BaLaO6I (P312)

This crystal was built from BaLuO6I (P312; itself a constructed crystal) by replacing Lu by La.

How was it computed?
VASP relaxed the cell in PBEsol, with PBE PAW potentials (O, I, Ba_sv_GW, La), a 520 eV cutoff, Gaussian smearing of 0.02 eV, at least 30 steps in each loop of a response to a field. That geometry also served for the hybrid HSE06 (VASP). A copy was also relaxed with the machine-learned potential SevenNet-0.

Computing times, on virtual CPUs of a shared Intel Xeon server
Method | k-points | One run
PBEsol (VASP) | 5×5×4 | not given
r2SCAN (VASP) | 5×5×4 | not given
TASK (GPAW) | 5×5×4 | 12 min on 2 CPUs
MN12-SX (VASP) | 3×3×3 | not given
HSE06 (VASP) | 3×3×3 | not given
SevenNet-0 | n/a | under 1 s on 1 CPU
One run is the wall time to compute the 9-atom cell from scratch, at fixed geometry with those k-points, plus any analysis of its bands, orbitals and charges, which differs between methods. Semilocal runs correct the energies, forces and stresses of HSE06 (VASP) for a coarse k-mesh, and a single run's time leaves them out.

A machine-learned potential finds that this structure, once disturbed, distorts and gains at least 10 meV per atom. Spin-orbit coupling is left out of the properties listed below, though the crystal holds I. The formation energy's elemental references include the I2 molecule. The HSE06 k-mesh is coarse, which can put its gap about 0.05 eV off.

Where are the atoms?
The crystal is trigonal (P312). Its primitive cell in POSCAR format:
BaLaO6I
1.0
5.8439 0 0
-2.9219 5.0609 0
0 0 5.3346
O I Ba La
6 1 1 1
Direct
0.4026 0.0619 0.702
0.9381 0.3407 0.702
0.6593 0.5974 0.702
0.9381 0.5974 0.298
0.6593 0.0619 0.298
0.4026 0.3407 0.298
0.6667 0.3333 0.5
0 0 0
0.3333 0.6667 0.5

What does the calculation predict?
Method | Band gap (eV) | Formation energy (eV/atom) | Volume per atom (Å³) | Bulk modulus (GPa)
PBEsol | 2.14 | −1.998 | 17.53 | n/a
HSE06 | 3.78 | n/a | n/a | n/a
SevenNet-0 | n/a | −1.951 | 18.31 | 66

In PBEsol the gap is direct; the valence edge is mainly O p; the conduction edge is mainly O p and I s. In GPAW, PBEsol gives a formation energy of −1.805 eV/atom.

What is known of its stability?
At 0 K, SevenNet-0 finds no imaginary vibration in a supercell of 72 atoms.